Relaxed structures: P63/mmc PtSb(10-10) on R-3c Zr3O(10-11)

4 cells of PtSb(10-10) on 3 of Zr3O(10-11), with [2-423] along [2-31-1]; the film is strained by +1.8% and −1.6% in the plane and −0.1% along its normal. The learned potential PET-MAD placed the film on the substrate, for up to three pairs of terminations. DFT then relaxed up to 6 Å on each side of the interface, with the rest of the substrate held and the rest of the film rigid, and the same atoms of each slab alone.

The interface (15 O, 32 Pt, 32 Sb and 45 Zr atoms), relaxed in r2SCAN+rVV10:
124
Lattice="-8.4655 -5.4303 0 8.4655 -5.4303 0 0 0 38.4" pbc="T T F"
Zr -3.867 -5.303 6.86
Zr 1.777 -5.303 6.86
Zr 7.42 -5.303 6.86
O -5.669 -6.334 7.08
O -0.026 -6.334 7.08
O 5.618 -6.334 7.08
Zr -1.696 -7.601 7.49
Zr 3.948 -7.601 7.49
Zr 1.126 -2.171 7.49
Zr -6.524 -4.683 8.207
Zr -0.88 -4.683 8.207
Zr 4.763 -4.683 8.207
Zr -4.642 -7.197 8.922
Zr 1.002 -7.197 8.922
Zr -1.82 -1.766 8.922
O -2.788 -8.363 9.347
O 2.855 -8.363 9.347
O 0.033 -2.932 9.347
Zr -0.98 -9.581 9.774
Zr -3.802 -4.15 9.774
Zr 1.842 -4.15 9.774
Zr -1.921 -6.621 10.499
Zr 3.723 -6.621 10.499
Zr 0.901 -1.191 10.499
Zr 1.863 -9.102 11.262
Zr -0.959 -3.672 11.262
Zr 4.685 -3.672 11.262
O 0 -10.345 11.675
O -2.822 -4.915 11.675
O 2.822 -4.915 11.675
Zr -4.716 -6.141 12.095
Zr 0.974 -6.128 12.116
Zr 6.6 -6.148 12.089
Zr -0.878 -8.637 12.804
Zr -3.683 -3.234 12.854
Zr 1.933 -3.231 12.945
Zr -1.783 -5.731 13.514
Zr 3.82 -5.711 13.547
Zr -7.516 -5.686 13.592
O 0.047 -6.895 14.01
O 5.654 -6.906 13.986
O -5.708 -6.899 14.079
Zr 1.862 -8.099 14.403
Zr -3.807 -8.003 14.376
Zr -0.94 -2.655 14.424
Zr 6.499 -5.223 15.23
Zr -4.896 -5.207 15.274
Zr 0.855 -5.202 15.398
Zr -0.932 -7.792 15.802
Zr 4.659 -7.708 15.815
O -2.854 -8.821 16.117
Zr 1.743 -2.207 16.118
O 2.811 -8.815 16.189
Zr -2.037 -4.762 16.243
O -0.122 -3.409 16.304
Zr 3.791 -4.609 16.501
Zr 0.817 -10.152 16.749
Zr -3.447 -7.29 17.57
Zr -1.166 -2.119 17.69
Zr 2.192 -7.611 17.878
Pt -0.374 -6.564 17.973
Pt 4.865 -6.437 18.142
Sb -5.37 -5.226 18.432
Sb 6.797 -4.557 18.437
Sb 1.789 -4.731 18.539
Sb -2.006 -4.733 19.064
Pt 4.214 -3.79 19.33
Pt 0.675 -0.694 19.255
Pt 0.265 -8.712 19.669
Pt -4.082 -3.165 19.805
Pt 0.053 -3.326 19.963
Pt -3.777 -6.488 20.208
Sb 2.28 -7.451 20.928
Sb 2.388 -2.19 20.885
Sb -2.012 -1.872 20.915
Sb -1.604 -7.52 21.125
Sb 0.39 -10.313 21.912
Sb 4.481 -4.672 22.001
Sb -3.984 -4.561 22.142
Sb 0.286 -4.701 22.208
Pt -6.011 -6.096 23.208
Pt 2.446 -6.078 23.227
Pt 6.705 -6.021 23.237
Pt 2.27 -8.825 23.283
Pt -1.708 -6.045 23.335
Pt -1.877 -3.329 23.324
Pt -2.016 -8.802 23.395
Pt 2.403 -3.361 23.409
Sb -3.961 -7.43 24.49
Sb 0.271 -7.43 24.49
Sb 4.504 -7.43 24.49
Sb 0.271 -2 24.49
Sb -6.078 -4.715 25.715
Sb -1.845 -4.715 25.715
Sb 2.388 -4.715 25.715
Sb 6.621 -4.715 25.715
Pt 0.273 -8.792 26.889
Pt -3.964 -6.069 26.883
Pt 0.269 -6.069 26.883
Pt 4.502 -6.069 26.883
Pt -3.959 -3.361 26.889
Pt 0.273 -3.361 26.889
Pt 4.506 -3.361 26.889
Pt 0.269 -0.638 26.883
Sb -1.845 -7.432 28.039
Sb 2.388 -7.432 28.039
Sb -1.845 -2.002 28.039
Sb 2.388 -2.002 28.039
Sb 0.272 -10.149 29.346
Sb -3.961 -4.719 29.346
Sb 0.272 -4.719 29.346
Sb 4.505 -4.719 29.346
Pt -1.848 -8.788 30.377
Pt 2.385 -8.788 30.377
Pt -6.078 -6.081 30.378
Pt -1.845 -6.081 30.378
Pt 2.387 -6.081 30.378
Pt 6.62 -6.081 30.378
Pt -1.848 -3.358 30.377
Pt 2.385 -3.358 30.377
Sb -3.96 -7.433 31.563
Sb 0.273 -7.433 31.563
Sb 4.505 -7.433 31.563
Sb 0.273 -2.003 31.563

The strained slab of P63/mmc PtSb(10-10) alone (32 Pt and 32 Sb atoms), relaxed in r2SCAN+rVV10:
64
Lattice="-8.4655 -5.4303 0 8.4655 -5.4303 0 0 0 25.92" pbc="T T F"
Sb -6.066 -4.693 6.566
Sb -1.833 -4.693 6.566
Sb 2.4 -4.693 6.566
Sb 6.632 -4.693 6.566
Pt 0.284 -8.77 7.738
Pt -3.951 -6.046 7.738
Pt 0.282 -6.046 7.738
Pt 4.515 -6.046 7.738
Pt -3.948 -3.34 7.738
Pt 0.284 -3.34 7.738
Pt 4.517 -3.34 7.738
Pt 0.282 -0.616 7.738
Sb -1.833 -7.408 8.728
Sb 2.4 -7.408 8.728
Sb -1.833 -1.977 8.728
Sb 2.4 -1.978 8.728
Sb 0.284 -10.123 10.054
Sb -3.949 -4.692 10.054
Sb 0.284 -4.692 10.054
Sb 4.516 -4.692 10.054
Pt -1.832 -8.758 11.187
Pt 2.4 -8.758 11.187
Pt -6.066 -6.056 11.185
Pt -1.833 -6.056 11.185
Pt 2.4 -6.056 11.185
Pt 6.632 -6.056 11.185
Pt -1.832 -3.327 11.187
Pt 2.4 -3.327 11.187
Sb -3.949 -7.406 12.346
Sb 0.284 -7.406 12.346
Sb 4.516 -7.406 12.346
Sb 0.284 -1.976 12.346
Sb -6.065 -4.691 13.571
Sb -1.832 -4.691 13.571
Sb 2.4 -4.691 13.571
Sb 6.633 -4.691 13.571
Pt 0.286 -8.768 14.745
Pt -3.951 -6.045 14.74
Pt 0.281 -6.045 14.74
Pt 4.514 -6.045 14.74
Pt -3.947 -3.337 14.745
Pt 0.286 -3.337 14.745
Pt 4.519 -3.338 14.745
Pt 0.281 -0.614 14.74
Sb -1.832 -7.408 15.895
Sb 2.4 -7.408 15.895
Sb -1.832 -1.978 15.895
Sb 2.4 -1.978 15.895
Sb 0.284 -10.125 17.202
Sb -3.949 -4.695 17.202
Sb 0.284 -4.695 17.202
Sb 4.517 -4.695 17.202
Pt -1.835 -8.764 18.233
Pt 2.397 -8.764 18.233
Pt -6.066 -6.057 18.234
Pt -1.833 -6.057 18.234
Pt 2.4 -6.057 18.234
Pt 6.632 -6.057 18.234
Pt -1.835 -3.334 18.233
Pt 2.397 -3.334 18.233
Sb -3.948 -7.41 19.42
Sb 0.285 -7.41 19.42
Sb 4.518 -7.41 19.42
Sb 0.285 -1.979 19.42

The interface (15 O, 32 Pt, 32 Sb and 45 Zr atoms), relaxed in r2SCAN+rVV10:
124
Lattice="-8.4655 -5.4303 0 8.4655 -5.4303 0 0 0 38.4" pbc="T T F"
Zr -1.72 -7.711 6.702
Zr 3.923 -7.711 6.702
Zr 1.101 -2.28 6.702
Zr -6.751 -4.659 7.395
Zr -1.107 -4.659 7.395
Zr 4.537 -4.659 7.395
Zr -4.728 -7.103 8.052
Zr 0.916 -7.103 8.052
Zr -1.906 -1.673 8.052
O -2.787 -8.393 8.454
O 2.856 -8.393 8.454
O 0.034 -2.962 8.454
Zr -0.975 -9.645 8.935
Zr -3.797 -4.215 8.935
Zr 1.847 -4.215 8.935
Zr -1.924 -6.656 9.641
Zr 3.72 -6.656 9.641
Zr 0.898 -1.226 9.641
Zr 1.854 -9.115 10.354
Zr -0.968 -3.685 10.354
Zr 4.676 -3.685 10.354
O -0.003 -10.345 10.832
O -2.825 -4.915 10.832
O 2.819 -4.915 10.832
Zr -4.68 -6.147 11.249
Zr 0.964 -6.147 11.249
Zr 6.608 -6.147 11.249
Zr -0.896 -8.621 11.976
Zr -3.718 -3.191 11.976
Zr 1.926 -3.191 11.976
Zr -7.477 -5.665 12.72
Zr -1.844 -5.674 12.724
Zr 3.789 -5.657 12.714
O 0.017 -6.89 13.146
O 5.65 -6.886 13.138
O -5.625 -6.888 13.154
Zr -0.939 -2.718 13.523
Zr -3.804 -8.141 13.601
Zr 1.864 -8.147 13.569
Zr 0.978 -5.207 14.322
Zr 6.568 -5.167 14.293
Zr -4.725 -5.21 14.392
Zr -0.911 -7.631 15.043
Zr 4.695 -7.625 15.001
Zr 1.883 -2.182 15.059
O -2.754 -8.838 15.402
O 2.867 -8.83 15.459
O 0.072 -3.425 15.521
Zr -1.774 -4.746 15.786
Zr 1.072 -10.157 15.891
Zr 4.064 -4.739 16.14
O 2.036 -5.053 16.247
O -3.746 -5.125 16.399
O 7.542 -5.019 16.376
Zr -1.024 -1.741 16.422
Zr 1.933 -7.196 16.635
Zr -3.531 -7.249 16.69
Zr 0.653 -4.272 17.595
Sb 4.623 -7.157 17.949
Sb -0.916 -6.814 17.97
Sb 2.407 -1.914 17.992
Zr -4.768 -4.631 18.169
Zr -1.308 -9.846 18.328
Pt 1.291 -8.862 18.587
Pt 4.606 -3.717 18.659
Sb -0.756 -1.971 19.218
Pt 1.215 -6.224 19.509
Pt -3.01 -6.334 19.593
Pt -7.14 -5.863 19.979
Pt -2.877 -3.497 19.977
Pt 5.595 -5.921 20.148
Pt 1.353 -3.474 20.118
Sb 3.338 -4.924 21.031
Sb -4.933 -4.883 21.129
Sb -0.812 -4.884 21.07
Sb -0.688 -10.031 21.187
Sb -2.89 -7.478 22.106
Sb 1.355 -7.454 22.069
Sb -2.905 -2.048 22.346
Sb 1.386 -1.948 22.327
Pt 3.559 -3.406 23.345
Pt -5.074 -3.386 23.396
Pt -0.76 -3.366 23.429
Pt -0.779 -8.774 23.508
Pt -4.857 -6.13 23.499
Pt -0.737 -6.094 23.47
Pt 3.329 -6.114 23.485
Pt -0.765 -0.659 23.475
Sb -7.109 -4.727 24.624
Sb -2.876 -4.727 24.624
Sb 1.356 -4.727 24.624
Sb 5.589 -4.727 24.624
Sb -4.992 -7.442 25.849
Sb -0.76 -7.442 25.849
Sb 3.473 -7.442 25.849
Sb -0.76 -2.011 25.849
Pt -2.879 -8.796 27.018
Pt 1.354 -8.796 27.018
Pt -7.107 -6.088 27.023
Pt -2.874 -6.088 27.023
Pt 1.358 -6.088 27.023
Pt 5.591 -6.088 27.023
Pt -2.879 -3.365 27.018
Pt 1.354 -3.365 27.018
Sb -0.76 -10.159 28.173
Sb -4.993 -4.729 28.173
Sb -0.76 -4.729 28.173
Sb 3.473 -4.729 28.173
Sb -2.876 -7.446 29.48
Sb 1.357 -7.446 29.48
Sb -2.876 -2.015 29.48
Sb 1.357 -2.015 29.48
Pt -0.76 -8.808 30.512
Pt -4.995 -6.085 30.511
Pt -0.763 -6.085 30.511
Pt 3.47 -6.085 30.511
Pt -4.993 -3.378 30.512
Pt -0.76 -3.378 30.512
Pt 3.472 -3.378 30.512
Pt -0.763 -0.654 30.511
Sb -7.108 -4.73 31.698
Sb -2.875 -4.73 31.698
Sb 1.358 -4.73 31.698
Sb 5.59 -4.73 31.698

The interface (15 O, 32 Pt, 32 Sb and 45 Zr atoms), relaxed in r2SCAN+rVV10:
124
Lattice="-8.4655 -5.4303 0 8.4655 -5.4303 0 0 0 38.4" pbc="T T F"
Zr -6.736 -4.585 6.683
Zr -1.092 -4.585 6.683
Zr 4.552 -4.585 6.683
Zr -4.658 -7.066 7.426
Zr 0.986 -7.066 7.426
Zr -1.836 -1.636 7.426
O -2.818 -8.432 7.654
O 2.826 -8.432 7.654
O 0.004 -3.002 7.654
Zr -0.946 -9.564 8.119
Zr -3.768 -4.133 8.119
Zr 1.876 -4.133 8.119
Zr -1.963 -6.66 8.77
Zr 3.68 -6.66 8.77
Zr 0.858 -1.23 8.77
Zr 1.869 -9.141 9.609
Zr -0.953 -3.711 9.609
Zr 4.691 -3.711 9.609
O 0.003 -10.343 10.011
O -2.819 -4.913 10.011
O 2.825 -4.913 10.011
Zr -4.662 -6.129 10.424
Zr 0.981 -6.129 10.424
Zr 6.625 -6.129 10.424
Zr -0.898 -8.611 11.167
Zr -3.72 -3.181 11.167
Zr 1.924 -3.181 11.167
Zr -7.503 -5.673 11.903
Zr -1.859 -5.673 11.903
Zr 3.785 -5.673 11.903
O -5.637 -6.882 12.345
O -0.002 -6.904 12.331
O 5.632 -6.894 12.321
Zr -0.977 -2.708 12.718
Zr -3.786 -8.097 12.783
Zr 1.854 -8.131 12.779
Zr 6.54 -5.153 13.432
Zr -4.737 -5.151 13.518
Zr 0.879 -5.173 13.474
Zr -0.975 -7.629 14.259
Zr 4.689 -7.636 14.261
Zr 1.89 -2.238 14.25
O -2.818 -8.884 14.702
O -0.043 -3.471 14.653
O 2.865 -8.874 14.765
Zr 1.092 -10.126 15.138
Zr -1.905 -4.734 15.09
Zr 3.79 -4.701 15.061
Zr -0.909 -1.706 15.633
Zr 1.898 -7.148 15.834
Zr -3.814 -7.252 15.91
Zr -1.752 -9.702 16.483
Zr 0.93 -4.266 16.494
O -0.095 -0.072 16.695
O 2.754 -5.427 16.797
O -2.98 -5.579 16.855
Zr -4.56 -4.105 16.851
Zr -1.151 -6.431 17.522
Zr 4.424 -6.218 17.759
Sb -1.878 -3.052 17.959
Zr -7.125 -6.12 18.072
Sb 1.256 -8.511 18.339
Sb -3.006 -8.705 18.811
Sb 1.638 -3.411 19.079
Pt -5.141 -4.725 19.474
Pt -0.622 -10.009 19.72
Pt -0.614 -4.681 19.719
Pt 3.259 -7.511 19.779
Pt -0.482 -1.86 20
Pt -4.897 -7.325 20.1
Pt -0.96 -7.342 20.082
Pt 3.62 -4.819 20.164
Sb -2.914 -5.694 20.925
Sb 1.359 -6.107 21.102
Sb 5.776 -6.138 21.069
Sb -7.004 -5.957 21.219
Sb -4.913 -3.305 22.224
Sb -0.688 -8.82 22.323
Sb -0.675 -3.376 22.302
Sb 3.594 -3.275 22.431
Pt -2.741 -7.421 23.543
Pt 1.466 -7.422 23.528
Pt -7.027 -4.685 23.541
Pt -2.836 -4.72 23.462
Pt 1.454 -4.715 23.455
Pt 5.724 -4.725 23.472
Pt -2.833 -2.014 23.496
Pt 1.412 -2.003 23.541
Sb -4.903 -6.082 24.672
Sb -0.67 -6.082 24.672
Sb 3.562 -6.083 24.672
Sb -0.67 -0.652 24.672
Sb -2.786 -8.797 25.897
Sb 1.446 -8.797 25.897
Sb -2.786 -3.367 25.897
Sb 1.446 -3.367 25.897
Pt -0.673 -10.151 27.065
Pt -4.901 -7.444 27.071
Pt -0.668 -7.444 27.071
Pt 3.565 -7.444 27.071
Pt -4.905 -4.721 27.065
Pt -0.673 -4.721 27.065
Pt 3.56 -4.721 27.065
Pt -0.668 -2.014 27.071
Sb -7.019 -6.084 28.221
Sb -2.786 -6.084 28.221
Sb 1.446 -6.084 28.221
Sb 5.679 -6.084 28.221
Sb -0.67 -8.801 29.528
Sb -4.903 -3.371 29.528
Sb -0.67 -3.371 29.528
Sb 3.563 -3.371 29.528
Pt -2.789 -7.441 30.559
Pt 1.443 -7.441 30.559
Pt -7.02 -4.734 30.56
Pt -2.787 -4.734 30.56
Pt 1.446 -4.734 30.56
Pt 5.678 -4.734 30.56
Pt -2.789 -2.01 30.559
Pt 1.443 -2.01 30.559
Sb -4.902 -6.086 31.745
Sb -0.669 -6.086 31.745
Sb 3.564 -6.086 31.745
Sb -0.669 -0.655 31.745
